Relaxed point defects in KBiO3 (Cmcm)

Each is one defect in a periodic cell, named by the atoms that it adds and removes. Nearby atoms may have rearranged, and its site needn't be the most stable one. Unless it was free, the lattice is the bulk crystal's, which may come from another functional.

Bi in place of one O atom (Bi13K12O35, charge +5), loosely relaxed in r2SCAN:
60
Lattice="5.0487 8.3253 0 5.0487 -8.3253 0 0 0 -12.5704" pbc="T T T"
O 7.073 -3.835 -11.35
O 1.944 -0.961 -11.443
O 8.155 -0.962 -11.442
O 5.05 -0.578 -11.382
O 5.05 4.907 -11.409
O 3.026 -3.835 -11.349
O 2.923 1.679 -11.301
O 7.182 1.676 -11.3
K 3.498 -1.766 -9.589
K 6.599 -1.765 -9.589
K 1.465 0.51 -9.404
K 8.64 0.504 -9.401
K 3.629 3.437 -9.432
K 6.465 3.431 -9.434
Bi 5.046 -4.402 -8.74
O 5.047 -6.214 -7.711
O 3.321 -3.986 -7.58
O 6.771 -3.986 -7.578
O 2.015 -1.165 -7.525
O 8.079 -1.166 -7.524
O 5.047 -0.803 -7.527
O 3.006 1.612 -7.529
O 7.091 1.61 -7.53
O 5.046 4.818 -7.466
Bi 3.448 -0.106 -6.306
Bi 6.646 -0.107 -6.305
Bi 3.451 5.564 -6.253
Bi 6.643 5.564 -6.256
Bi 1.704 2.612 -6.224
Bi 8.389 2.615 -6.225
O 5.047 -5.077 -5.173
O 3.039 3.816 -5.178
O 7.054 3.817 -5.178
O 3.059 -1.793 -5.097
O 7.034 -1.794 -5.096
O 5.048 0.623 -5.144
O 2.028 0.936 -5.072
O 8.064 0.939 -5.071
O 5.048 6.209 -5.067
K 3.589 -3.436 -3.156
K 6.505 -3.436 -3.154
K 3.619 2.11 -3.207
K 6.475 2.113 -3.205
K 1.465 -0.686 -3.124
K 8.63 -0.686 -3.125
O 2.076 1.146 -1.278
O 8.021 1.148 -1.279
O 3.144 3.957 -1.295
O 6.954 3.957 -1.295
O 3.082 -1.704 -1.22
O 7.018 -1.704 -1.22
O 5.05 0.782 -1.193
O 5.05 6.338 -1.224
O 5.049 -5.02 -0.842
Bi 3.432 0.016 -0.059
Bi 6.668 0.015 -0.059
Bi 1.897 2.857 -0.104
Bi 8.202 2.859 -0.104
Bi 3.458 5.658 -0.034
Bi 6.642 5.658 -0.033

Bi in place of one O atom (Bi13K12O35, charge +7), loosely relaxed in r2SCAN:
60
Lattice="5.0487 8.3253 0 5.0487 -8.3253 0 0 0 -12.5704" pbc="T T T"
Bi 1.769 2.697 -12.437
Bi 8.328 2.697 -12.434
O 5.048 5.023 -11.565
O 8.062 -1.055 -11.468
O 2.033 -1.048 -11.47
O 5.047 -0.765 -11.526
O 3.119 1.616 -11.297
O 6.993 1.603 -11.288
O 3.635 -4.6 -10.584
O 6.456 -4.608 -10.584
K 3.532 -1.793 -9.503
K 6.554 -1.78 -9.5
K 1.517 0.477 -9.436
K 8.615 0.45 -9.432
K 6.419 3.439 -9.36
K 3.672 3.469 -9.362
Bi 5.046 -4.612 -9.011
O 5.049 -6.314 -7.843
O 3.451 -3.979 -7.795
O 6.639 -3.974 -7.794
O 7.086 1.645 -7.592
O 3.022 1.659 -7.587
O 2.04 -1.089 -7.515
O 8.054 -1.094 -7.513
O 5.047 -0.681 -7.522
O 5.047 4.954 -7.458
Bi 1.69 2.675 -6.355
Bi 8.405 2.671 -6.353
Bi 3.468 -0.011 -6.291
Bi 6.629 -0.016 -6.29
Bi 3.473 5.693 -6.222
Bi 6.624 5.693 -6.226
O 5.047 -5.02 -5.305
O 3 3.895 -5.3
O 7.095 3.894 -5.303
O 3.062 -1.702 -5.078
O 7.032 -1.706 -5.075
O 5.049 0.725 -5.113
O 2.041 1.068 -5.116
O 8.052 1.067 -5.111
O 5.05 6.285 -5.006
K 3.582 -3.465 -3.227
K 6.505 -3.466 -3.226
K 1.461 -0.521 -3.23
K 8.632 -0.522 -3.228
K 3.569 2.214 -3.203
K 6.525 2.217 -3.202
O 5.048 6.317 -1.483
O 3.058 -1.66 -1.353
O 7.037 -1.662 -1.353
O 5.051 0.795 -1.278
O 1.989 1.115 -1.185
O 8.105 1.117 -1.184
O 2.935 3.945 -0.973
O 7.16 3.944 -0.967
O 5.048 -4.993 -0.732
Bi 1.544 -2.537 -0.223
Bi 8.552 -2.539 -0.225
Bi 3.48 0.014 -0.12
Bi 6.619 0.01 -0.118

Bi in place of one O atom (Bi13K12O35, charge -1), loosely relaxed in r2SCAN:
60
Lattice="5.0487 8.3253 0 5.0487 -8.3253 0 0 0 -12.5704" pbc="T T T"
Bi 3.37 5.513 -12.497
Bi 6.651 5.538 -12.493
O 8.14 -1.074 -11.355
O 1.889 -1.02 -11.387
O 5.039 -0.886 -11.439
O 3.141 1.53 -11.332
O 6.975 1.537 -11.309
O 5.003 4.836 -11.27
O 6.812 -3.769 -11.115
O 3.151 -3.702 -11.114
Bi 4.98 -4.432 -10.089
K 3.583 3.395 -9.488
K 6.448 3.382 -9.46
K 3.504 -1.673 -9.377
K 8.638 0.602 -9.421
K 1.499 0.658 -9.404
K 6.582 -1.736 -9.337
O 5.083 -6.11 -7.657
O 3.081 -3.814 -7.622
O 7.076 -3.809 -7.575
O 3.066 1.71 -7.515
O 7.088 1.692 -7.533
O 5.053 4.898 -7.538
O 1.977 -0.973 -7.438
O 8.168 -0.993 -7.437
O 5.072 -0.616 -7.425
Bi 3.432 -5.52 -6.358
Bi 6.717 -5.514 -6.337
Bi 3.443 5.574 -6.305
Bi 6.7 5.572 -6.328
Bi 3.433 0.04 -6.213
Bi 6.717 0.033 -6.221
O 5.066 -4.848 -5.186
O 3.071 -1.704 -5.065
O 7.068 -1.709 -5.06
O 2.006 1.134 -5.057
O 8.155 1.119 -5.078
O 7.088 3.85 -5.135
O 3.05 3.87 -5.104
O 5.071 6.205 -5.085
O 5.083 0.73 -5.025
K 1.463 -0.745 -3.16
K 3.545 -3.497 -3.132
K 6.507 -3.51 -3.136
K 8.633 -0.761 -3.124
K 6.553 2.124 -3.148
K 3.631 2.161 -3.134
O 5.003 -5.098 -1.584
O 2.161 0.937 -1.369
O 5.056 0.575 -1.259
O 7.971 0.932 -1.306
O 3.028 -1.818 -1.18
O 7.024 -1.815 -1.178
O 3.038 3.802 -1.092
O 6.984 3.813 -1.096
O 5.006 6.165 -1.124
Bi 6.615 -5.741 -0.139
Bi 8.477 2.65 -0.128
Bi 3.443 -0.078 -0.038
Bi 6.643 -0.072 -0.014

Bi in place of one O atom (Bi13K12O35, charge +2, atomic moments summing to 0.9 μB), loosely relaxed in r2SCAN:
60
Lattice="5.0487 8.3253 0 5.0487 -8.3253 0 0 0 -12.5704" pbc="T T T"
Bi 5.317 -3.024 -12.453
Bi 1.745 -2.686 -12.462
Bi 6.884 -0.038 -12.474
Bi 3.675 0.059 -12.541
Bi 8.299 2.767 -12.503
Bi 3.655 5.352 -12.485
O 2.937 1.767 -11.588
O 4.991 -6.037 -11.393
O 2.141 -0.921 -11.431
O 3.28 -3.734 -11.338
O 8.102 -1.208 -11.274
O 5.173 -0.822 -11.321
O 7.06 1.664 -11.223
O 5.362 4.936 -11.158
K 1.524 0.765 -9.428
K 3.754 3.326 -9.411
K 3.528 -1.985 -9.273
K 8.726 0.615 -9.336
K 6.692 3.482 -9.318
K 6.505 -2.052 -9.223
O 7.155 -3.9 -7.593
O 5.077 -6.204 -7.51
O 3.129 -3.814 -7.451
O 8.127 -1.062 -7.486
O 5.077 -0.646 -7.461
O 3.081 1.686 -7.507
O 7.111 1.688 -7.482
O 5.096 4.879 -7.517
O 1.991 -1.02 -7.446
Bi 3.451 -5.562 -6.266
Bi 6.713 -5.548 -6.321
Bi 6.722 0.003 -6.251
Bi 3.447 5.538 -6.327
Bi 6.708 5.545 -6.29
Bi 3.451 0.018 -6.246
O 5.073 -4.907 -5.086
O 7.062 -1.735 -5.111
O 7.037 3.805 -5.095
O 3.012 3.885 -5.09
O 5.048 6.149 -5.078
O 3.034 -1.686 -5.046
O 5.097 0.671 -5.044
O 8.159 1.037 -5.04
O 2.098 1.149 -5.04
K 1.228 -0.605 -3.427
K 6.324 -3.432 -3.333
K 3.319 -3.393 -3.178
K 3.733 2.261 -3.213
K 8.463 -0.867 -3.099
K 6.655 2.046 -3.14
O 2.447 0.534 -1.559
O 4.681 -4.653 -1.243
O 6.816 -1.782 -1.109
O 8.274 1.016 -1.12
O 2.396 3.794 -1.094
O 5.19 6.267 -1.126
O 5.315 0.821 -1.017
O 6.875 3.853 -1.045
O 3.682 -1.97 -0.889
Bi 1.358 2.106 -0.502

Bi in place of one O atom (Bi13K12O35, charge +6, atomic moments summing to 0.9 μB), loosely relaxed in r2SCAN:
60
Lattice="5.0487 8.3253 0 5.0487 -8.3253 0 0 0 -12.5704" pbc="T T T"
Bi 1.774 2.705 -12.439
Bi 8.322 2.708 -12.433
O 1.998 -1.033 -11.477
O 8.095 -1.042 -11.475
O 5.047 -0.792 -11.546
O 5.048 4.992 -11.539
O 3.128 1.584 -11.307
O 6.985 1.571 -11.297
O 3.604 -4.564 -10.644
O 6.48 -4.58 -10.645
K 3.498 -1.709 -9.511
K 6.582 -1.691 -9.509
K 8.639 0.533 -9.418
K 1.496 0.56 -9.422
K 3.668 3.434 -9.382
K 6.421 3.402 -9.378
Bi 5.045 -4.39 -8.974
O 5.048 -6.154 -7.837
O 3.277 -3.92 -7.675
O 6.812 -3.917 -7.673
O 7.083 1.64 -7.57
O 3.026 1.653 -7.566
O 2.002 -1.064 -7.515
O 8.091 -1.071 -7.513
O 5.046 -0.696 -7.514
O 5.048 4.903 -7.512
Bi 3.448 -0.029 -6.289
Bi 6.648 -0.033 -6.287
Bi 1.704 2.693 -6.327
Bi 8.392 2.69 -6.326
Bi 3.455 5.63 -6.289
Bi 6.645 5.63 -6.293
O 5.048 -5.01 -5.276
O 3.035 3.873 -5.238
O 7.06 3.871 -5.241
O 3.056 -1.737 -5.106
O 7.042 -1.739 -5.102
O 5.048 0.69 -5.112
O 2.033 1.06 -5.103
O 8.059 1.06 -5.099
O 5.051 6.251 -5.086
K 3.579 -3.48 -3.226
K 6.509 -3.478 -3.226
K 1.463 -0.576 -3.248
K 8.636 -0.573 -3.245
K 3.575 2.191 -3.2
K 6.519 2.193 -3.198
O 5.049 6.312 -1.448
O 3.055 -1.685 -1.341
O 7.042 -1.685 -1.343
O 5.051 0.763 -1.298
O 2.004 1.117 -1.199
O 8.091 1.121 -1.196
O 2.966 3.93 -0.997
O 7.126 3.929 -0.991
O 5.047 -5.042 -0.775
Bi 3.502 5.759 -0.2
Bi 6.595 5.761 -0.197
Bi 3.475 0.004 -0.129
Bi 6.624 0.001 -0.126

Bi in place of one K atom (Bi13K11O36, charge +2), loosely relaxed in r2SCAN:
60
Lattice="5.0487 8.3253 0 5.0487 -8.3253 0 0 0 -12.5704" pbc="T T T"
Bi 6.642 -5.511 -12.463
Bi 6.665 5.522 -12.505
Bi 3.455 -0.002 -12.414
O 8.134 -1.04 -11.397
O 7.027 1.709 -11.391
O 5.029 -6.243 -11.298
O 3.023 -3.871 -11.333
O 7.062 -3.821 -11.297
O 5.11 -0.671 -11.304
O 5.028 4.891 -11.332
O 2.091 -1.059 -11.081
O 2.829 1.555 -10.979
K 3.865 -2.377 -9.429
K 6.679 -1.999 -9.429
Bi 1.567 0.499 -9.43
K 8.478 0.726 -9.43
K 6.509 3.413 -9.431
K 3.634 3.555 -9.43
O 2.827 1.556 -7.882
O 2.089 -1.058 -7.78
O 5.028 -6.244 -7.565
O 7.062 -3.822 -7.561
O 5.108 -0.669 -7.554
O 3.02 -3.872 -7.526
O 8.135 -1.039 -7.464
O 7.026 1.71 -7.47
O 5.026 4.893 -7.531
Bi 6.639 -5.512 -6.397
Bi 3.45 -0.001 -6.446
Bi 6.661 5.524 -6.356
Bi 3.385 -5.558 -6.275
Bi 6.701 -0.003 -6.262
Bi 3.412 5.562 -6.285
O 2.062 1.092 -5.275
O 2.984 -1.651 -5.228
O 5.001 0.704 -5.181
O 3.045 3.796 -5.161
O 5.053 -4.884 -5.148
O 7.046 -1.723 -5.057
O 7.075 3.892 -5.072
O 5.075 6.248 -5.136
O 8.07 1.085 -5.035
K 6.54 -3.523 -3.144
K 3.58 -3.33 -3.145
K 8.651 -0.677 -3.144
K 1.511 -0.599 -3.144
K 3.528 2.068 -3.146
K 6.471 2.175 -3.145
O 8.069 1.085 -1.254
O 7.046 -1.723 -1.232
O 7.075 3.891 -1.22
O 5.076 6.246 -1.153
O 5.055 -4.886 -1.142
O 2.984 -1.65 -1.062
O 5.001 0.705 -1.112
O 3.048 3.796 -1.13
O 2.064 1.092 -1.014
Bi 3.384 -5.556 -0.014
Bi 6.698 -0.003 -0.027
Bi 3.412 5.56 -0.004

One K vacancy (Bi32K31O96, charge -1), relaxed in r2SCAN:
159
Lattice="-10.0974 11.1003 0 10.0974 11.1003 0 -10.0974 0 -12.5704" pbc="T T T"
Bi -11.73 8.331 -12.567
Bi -8.449 8.33 -12.567
Bi -16.81 11.107 -12.559
Bi -13.527 11.099 -12.569
Bi -3.37 11.107 -12.563
Bi -11.732 13.874 -12.56
Bi -8.447 13.873 -12.559
Bi -13.511 16.655 -12.553
Bi -6.669 16.654 -12.553
O -10.091 2.112 -11.396
O -12.089 4.482 -11.366
O -8.09 4.482 -11.364
O -5.054 4.875 -11.368
O -13.124 7.247 -11.354
O -7.054 7.247 -11.355
O -10.089 7.666 -11.366
O -18.257 10.049 -11.374
O -1.922 10.05 -11.379
O -15.163 10.424 -11.372
O -5.016 10.424 -11.374
O -17.15 12.808 -11.377
O -3.03 12.806 -11.38
O -10.089 13.2 -11.364
O -5.028 15.976 -11.368
O -10.091 18.748 -11.367
O -3.037 7.267 -11.341
O -12.133 10.019 -11.341
O -8.045 10.017 -11.34
O -13.135 12.796 -11.345
O -7.043 12.795 -11.345
O -12.115 15.57 -11.333
O -8.062 15.567 -11.332
O -7.047 18.365 -11.34
K -6.617 3.326 -9.428
K -11.559 6.211 -9.427
K -8.624 6.213 -9.429
K -13.76 8.959 -9.427
K -6.417 8.956 -9.428
K -3.46 9.168 -9.429
K 0.012 11.229 -9.426
K -11.56 11.762 -9.427
K -8.619 11.761 -9.428
K -3.454 14.421 -9.428
K -13.75 14.538 -9.428
K -6.423 14.538 -9.429
K -11.563 17.328 -9.428
K -8.621 17.322 -9.428
K -6.62 20.261 -9.426
O -7.058 1.705 -7.481
O -8.091 4.482 -7.491
O -2.018 4.469 -7.523
O -5.054 4.876 -7.489
O -7.056 7.246 -7.502
O -3.037 7.267 -7.515
O 0.006 7.648 -7.488
O -10.09 7.665 -7.49
O -12.133 10.02 -7.515
O -8.046 10.018 -7.515
O -1.923 10.05 -7.477
O 1.936 10.049 -7.48
O -15.163 10.425 -7.484
O -5.017 10.424 -7.481
O -13.135 12.797 -7.51
O -7.044 12.795 -7.51
O -3.033 12.809 -7.472
O -10.09 13.2 -7.491
O 0.004 13.213 -7.459
O -8.062 15.567 -7.523
O -1.993 15.583 -7.489
O -5.029 15.976 -7.487
O -3.028 18.348 -7.501
O -7.048 18.365 -7.515
Bi -6.687 5.544 -6.284
Bi -3.413 5.555 -6.303
Bi -11.73 8.331 -6.29
Bi -8.449 8.33 -6.289
Bi -1.627 8.325 -6.283
Bi 1.641 8.325 -6.285
Bi -13.528 11.1 -6.287
Bi -6.653 11.099 -6.285
Bi -3.37 11.107 -6.292
Bi 3.383 11.108 -6.297
Bi -11.732 13.874 -6.296
Bi -8.447 13.873 -6.296
Bi -1.62 13.87 -6.276
Bi 1.632 13.869 -6.281
Bi -3.395 16.647 -6.282
Bi -6.67 16.655 -6.303
O -7.058 3.852 -5.058
O -3.031 3.856 -5.077
O -5.045 6.222 -5.091
O -8.08 6.635 -5.06
O -2.012 6.619 -5.076
O -10.09 9.012 -5.097
O 0.008 8.955 -5.057
O -7.051 9.403 -5.063
O -3.03 9.399 -5.067
O 3.046 9.4 -5.071
O -5.025 11.765 -5.084
O 5.038 11.769 -5.088
O -12.111 12.176 -5.075
O -8.07 12.175 -5.074
O -10.09 14.548 -5.1
O 0.008 14.558 -5.063
O -7.052 14.955 -5.077
O -3.024 14.956 -5.053
O -5.039 17.324 -5.091
O -8.072 17.719 -5.076
O -2.001 17.737 -5.06
O -3.033 20.505 -5.064
O -1.995 12.178 -5.038
O 2.009 12.178 -5.042
K -3.583 2.107 -3.147
K -1.456 4.88 -3.148
K 1.469 4.878 -3.149
K -6.505 7.655 -3.136
K -3.58 7.655 -3.147
K 3.592 7.654 -3.147
K -11.553 10.428 -3.146
K -8.627 10.427 -3.145
K -1.455 10.428 -3.137
K 1.471 10.428 -3.141
K -6.505 13.204 -3.143
K -3.582 13.206 -3.139
K 3.592 13.204 -3.14
K -1.453 15.981 -3.135
K 1.472 15.978 -3.137
K -3.579 18.754 -3.139
O 0.007 3.457 -1.221
O -3.025 3.854 -1.23
O -5.039 6.223 -1.195
O -2.001 6.636 -1.226
O 2.016 6.635 -1.226
O 0.008 9.012 -1.189
O -7.052 9.4 -1.214
O -3.033 9.404 -1.221
O 3.047 9.404 -1.223
O 7.066 9.399 -1.217
O -5.059 11.767 -1.198
O 5.072 11.767 -1.2
O -8.089 12.177 -1.242
O -2.014 12.176 -1.211
O 2.027 12.174 -1.21
O 8.101 12.179 -1.248
O 0.008 14.548 -1.184
O -7.059 14.953 -1.229
O -3.03 14.956 -1.208
O 3.047 14.955 -1.208
O -5.044 17.323 -1.195
O -2.012 17.72 -1.209
O 2.026 17.719 -1.208
O 0.008 20.056 -1.227
Bi -1.62 2.768 -0.007
Bi 1.633 2.769 -0.004
Bi -3.395 5.546 -0.003
Bi 3.41 5.544 -0.003
Bi 3.444 11.099 0.001
Bi -1.627 19.426 -0.001
Bi 1.641 19.425 0.001
